Relaxed point defects in Ga4SnSb2Te (I-42m)

Each is one defect in a periodic cell, named by the atoms that it adds and removes. Nearby atoms may have rearranged, and its site needn't be the most stable one. Unless it was free, the lattice is the bulk crystal's, which may come from another functional.

Sb in place of one Sn atom (Ga48Sb25Sn11Te12, charge +1), relaxed in r2SCAN:
96
Lattice="-9.239 -9.239 -6.1925 9.239 -9.239 -6.1925 6.1594 -6.1594 12.3851" pbc="T T T"
Sb 0.016 -15.393 -9.3
Ga -1.605 -13.926 -7.76
Ga 4.567 -13.915 -7.762
Ga 1.596 -16.872 -7.747
Te -0.005 -18.468 -6.188
Sn 3.086 -15.39 -6.184
Te -6.163 -12.31 -6.206
Te -0.002 -12.328 -6.205
Te 6.164 -12.305 -6.186
Sn -3.064 -9.24 -6.19
Sn 3.063 -9.242 -6.191
Ga 4.57 -16.882 -4.622
Ga 1.59 -13.915 -4.624
Ga 7.753 -13.933 -4.632
Ga -7.721 -10.754 -4.59
Ga -1.588 -10.728 -4.626
Ga 4.543 -10.724 -4.626
Ga -4.549 -7.76 -4.63
Ga 1.586 -7.757 -4.625
Ga 7.721 -7.725 -4.595
Sb 3.071 -18.472 -3.106
Sb 0.002 -15.398 -3.093
Sb 6.159 -15.398 -3.085
Sb -3.079 -12.319 -3.11
Sb 3.069 -12.32 -3.096
Sb 9.215 -12.318 -3.104
Sb 6.16 -9.261 -3.098
Sb -6.159 -9.218 -3.093
Sb 0.001 -9.246 -3.097
Sb -3.079 -6.161 -3.096
Sb 3.074 -6.161 -3.109
Ga 4.672 -19.938 -1.562
Ga 1.481 -16.996 -1.562
Ga 7.65 -16.996 -1.561
Ga -1.486 -13.8 -1.573
Ga 4.667 -13.798 -1.563
Ga -4.681 -10.853 -1.575
Ga 1.479 -10.839 -1.561
Ga -1.483 -7.652 -1.57
Ga 4.681 -7.631 -1.577
Ga 1.487 -4.701 -1.553
Ga 7.642 -10.838 -1.548
Sn 6.157 -18.465 0.004
Te 3.067 -15.394 0.009
Te 9.249 -15.386 0
Sn -0.006 -12.325 -0.004
Sn 6.151 -12.324 0.004
Sn 12.31 -12.313 0.001
Te -3.092 -9.25 -0.007
Te 3.09 -9.239 -0.017
Sn -0.002 -6.178 0.002
Sn 6.155 -6.161 0.003
Sb 0.002 -0.002 0.004
Ga 1.487 -19.963 1.576
Ga 7.648 -19.941 1.564
Ga 4.673 -16.985 1.569
Ga 10.839 -17.002 1.567
Ga -4.671 -13.805 1.552
Ga 1.479 -13.79 1.576
Ga 7.643 -13.8 1.569
Ga -1.479 -10.839 1.565
Ga 4.671 -10.835 1.566
Ga 10.828 -10.835 1.57
Ga 1.494 -7.652 1.563
Ga 7.638 -7.637 1.578
Ga 4.67 -4.677 1.572
Sb 3.087 -18.479 3.092
Sb 9.24 -18.469 3.105
Sb 0.003 -15.419 3.097
Sb 6.155 -15.39 3.091
Sb 12.309 -15.372 3.094
Sb -3.102 -12.311 3.098
Sb 3.086 -12.319 3.102
Sb 9.234 -12.315 3.097
Sb -0.004 -9.234 3.088
Sb 6.153 -9.239 3.089
Sb 3.079 -6.164 3.093
Ga 1.62 -16.879 4.63
Ga 7.744 -16.875 4.623
Ga -1.568 -13.885 4.591
Ga 4.567 -13.913 4.632
Ga 10.699 -13.917 4.635
Ga 1.592 -10.721 4.615
Ga 7.749 -10.717 4.624
Ga 4.559 -7.764 4.623
Ga 1.606 -4.557 4.616
Te -0.006 -12.325 6.2
Te 6.157 -12.307 6.199
Te 12.32 -12.322 6.181
Sn 3.077 -9.245 6.19
Sn 9.244 -9.249 6.189
Te 6.161 -6.167 6.186
Ga 4.559 -10.717 7.768
Ga 7.757 -7.761 7.752
Sb 6.185 -9.245 9.301
Ga 4.648 -7.665 10.782

Te in place of one Sb atom (Ga48Sb23Sn12Te13, charge +1), relaxed in r2SCAN:
96
Lattice="-9.239 -9.239 -6.1925 9.239 -9.239 -6.1925 6.1594 -6.1594 12.3851" pbc="T T T"
Te -0.01 -15.4 -9.291
Ga 4.582 -13.922 -7.76
Ga 1.676 -16.925 -7.704
Ga -1.673 -13.866 -7.692
Sn 3.093 -15.358 -6.164
Te 0.003 -12.308 -6.194
Te 6.16 -12.319 -6.192
Sn 3.076 -9.233 -6.188
Ga 7.704 -7.836 -4.69
Ga -1.586 -16.889 -4.603
Ga 4.567 -16.891 -4.624
Ga 1.581 -13.905 -4.604
Ga 7.756 -13.926 -4.629
Ga -1.602 -10.716 -4.618
Ga 4.562 -10.72 -4.631
Ga -4.551 -7.754 -4.623
Ga 1.585 -7.757 -4.628
Sb 3.067 -18.475 -3.105
Sb -0.003 -15.395 -3.08
Sb 6.154 -15.399 -3.094
Sb -3.084 -12.318 -3.105
Sb 3.078 -12.307 -3.096
Sb 9.236 -12.33 -3.105
Sb -6.147 -9.255 -3.117
Sb 0.001 -9.24 -3.095
Sb 6.15 -9.248 -3.069
Sb -3.07 -6.16 -3.103
Sb 3.062 -6.156 -3.105
Ga 4.668 -19.968 -1.589
Ga 1.482 -16.998 -1.56
Ga 7.648 -16.999 -1.57
Ga -1.493 -13.793 -1.562
Ga 4.675 -13.796 -1.567
Ga 7.647 -10.859 -1.564
Ga -4.679 -10.85 -1.559
Ga 1.476 -10.837 -1.56
Ga -1.481 -7.642 -1.569
Ga 4.652 -7.634 -1.573
Ga 1.477 -4.682 -1.561
Te 3.073 -21.548 0.001
Sn 6.118 -18.463 -0.024
Te 3.08 -15.394 0.001
Te 9.236 -15.395 -0.005
Sn -0.006 -12.319 0.001
Sn 6.154 -12.322 0.009
Te -3.083 -9.239 -0.012
Te 3.075 -9.234 -0.003
Te 9.232 -9.238 -0.006
Sn 0 -6.167 0
Sn 6.142 -6.201 0.025
Te 3.08 -3.08 -0.01
Ga 7.687 -19.891 1.51
Ga 4.676 -16.977 1.572
Ga 10.837 -16.995 1.556
Ga 1.483 -13.796 1.568
Ga 7.653 -13.799 1.569
Ga -1.49 -10.835 1.561
Ga 4.667 -10.835 1.569
Ga 10.837 -10.844 1.565
Ga 1.481 -7.641 1.573
Ga 4.672 -4.671 1.567
Ga 1.486 -1.506 1.568
Sb 3.071 -18.47 3.074
Sb 9.251 -18.469 3.117
Sb 0.002 -15.403 3.081
Sb 6.157 -15.383 3.091
Sb 12.315 -15.397 3.086
Sb -3.082 -12.321 3.085
Sb 3.076 -12.319 3.1
Sb 9.243 -12.317 3.102
Sb -0.009 -9.241 3.085
Sb 6.15 -9.24 3.095
Sb 3.086 -6.162 3.092
Ga 1.596 -16.875 4.627
Ga 7.752 -16.862 4.622
Ga -1.59 -13.912 4.603
Ga 4.559 -13.913 4.63
Ga 10.721 -13.926 4.625
Ga 1.596 -10.71 4.62
Ga 7.752 -10.721 4.623
Ga 4.559 -7.758 4.63
Ga 1.601 -4.565 4.62
Sn -3.04 -15.418 6.166
Sn 3.082 -15.399 6.19
Te -0.001 -12.325 6.191
Te 6.156 -12.314 6.19
Sn 3.082 -9.244 6.193
Sn 9.231 -9.238 6.187
Te 6.16 -6.162 6.189
Sn 3.075 -3.088 6.192
Ga 4.569 -10.717 7.763
Ga 10.703 -10.724 7.761
Ga 7.751 -7.759 7.758
Ga 4.564 -4.569 7.753
Sb 6.165 -9.236 9.295
Ga 4.671 -7.641 10.81

Sb in place of one Te atom (Ga48Sb25Sn12Te11, charge -1), relaxed in r2SCAN:
96
Lattice="-9.239 -9.239 -6.1925 9.239 -9.239 -6.1925 6.1594 -6.1594 12.3851" pbc="T T T"
Sn 0.001 -18.477 -12.365
Sb 0.017 -15.409 -9.281
Ga -1.598 -13.94 -7.756
Ga 1.542 -16.934 -7.706
Ga 4.564 -13.924 -7.743
Sb 0.001 -18.475 -6.2
Sn -3.064 -15.412 -6.16
Sn 3.068 -15.417 -6.215
Te -6.162 -12.307 -6.192
Te 0 -12.326 -6.196
Te 6.166 -12.313 -6.19
Sn -3.076 -9.24 -6.193
Sn 3.083 -9.247 -6.19
Ga 4.55 -16.881 -4.621
Ga 1.599 -13.937 -4.627
Ga 7.763 -13.914 -4.62
Ga -7.754 -10.719 -4.599
Ga -1.595 -10.728 -4.624
Ga 4.567 -10.718 -4.615
Ga -4.563 -7.77 -4.621
Ga 1.602 -7.759 -4.626
Ga 7.751 -7.754 -4.606
Sb 3.069 -18.502 -3.115
Sb -0.017 -15.41 -3.109
Sb 6.157 -15.397 -3.1
Sb -3.086 -12.318 -3.095
Sb 3.078 -12.327 -3.105
Sb 9.216 -12.308 -3.087
Sb 6.171 -9.259 -3.083
Sb -6.165 -9.219 -3.08
Sb 0.004 -9.243 -3.096
Sb -3.084 -6.157 -3.103
Sb 3.084 -6.158 -3.1
Ga 4.677 -19.947 -1.568
Ga 1.483 -17.004 -1.588
Ga 7.637 -16.996 -1.564
Ga -1.472 -13.801 -1.574
Ga 4.676 -13.802 -1.561
Ga -4.696 -10.844 -1.564
Ga 1.488 -10.846 -1.565
Ga -1.482 -7.641 -1.57
Ga 4.702 -7.633 -1.569
Ga 1.489 -4.683 -1.56
Ga 7.699 -10.781 -1.508
Te 3.083 -21.559 -0.006
Sn 6.165 -18.483 0.005
Te -3.07 -15.401 -0.001
Te 3.075 -15.409 -0.001
Te 9.238 -15.392 0
Sn 0 -12.322 0.003
Sn 6.171 -12.311 -0.03
Sn 12.303 -12.305 0.032
Te -3.085 -9.24 -0.002
Te 3.088 -9.237 -0.004
Sn -0.001 -6.163 0.003
Ga 10.771 -10.779 1.512
Ga 7.704 -7.705 1.513
Ga 1.488 -19.96 1.564
Ga 7.64 -19.963 1.58
Ga 4.678 -17 1.57
Ga 10.832 -16.995 1.573
Ga -4.671 -13.798 1.561
Ga 1.491 -13.804 1.569
Ga 7.641 -13.781 1.568
Ga -1.484 -10.839 1.569
Ga 4.696 -10.843 1.565
Ga 1.494 -7.639 1.572
Ga 4.677 -4.676 1.56
Sb 3.087 -18.485 3.1
Sb 9.245 -18.481 3.106
Sb 0 -15.399 3.093
Sb 6.162 -15.395 3.085
Sb 12.323 -15.393 3.092
Sb -3.078 -12.321 3.105
Sb 3.089 -12.319 3.096
Sb 9.264 -12.316 3.087
Sb -0.001 -9.235 3.093
Sb 6.164 -9.219 3.081
Sb 3.084 -6.149 3.109
Ga 1.605 -16.879 4.622
Ga 7.754 -16.876 4.625
Ga -1.596 -13.924 4.637
Ga 4.567 -13.924 4.626
Ga 10.715 -13.921 4.63
Ga 1.605 -10.719 4.623
Ga 7.759 -10.723 4.601
Ga 4.565 -7.766 4.628
Ga 1.597 -4.538 4.629
Te 0.006 -12.315 6.197
Te 6.162 -12.318 6.189
Sn 3.081 -9.237 6.2
Sn 9.244 -9.249 6.176
Ga 4.572 -10.722 7.765
Ga 7.769 -7.767 7.753
Sb 6.169 -9.234 9.296
Ga 4.684 -7.63 10.824
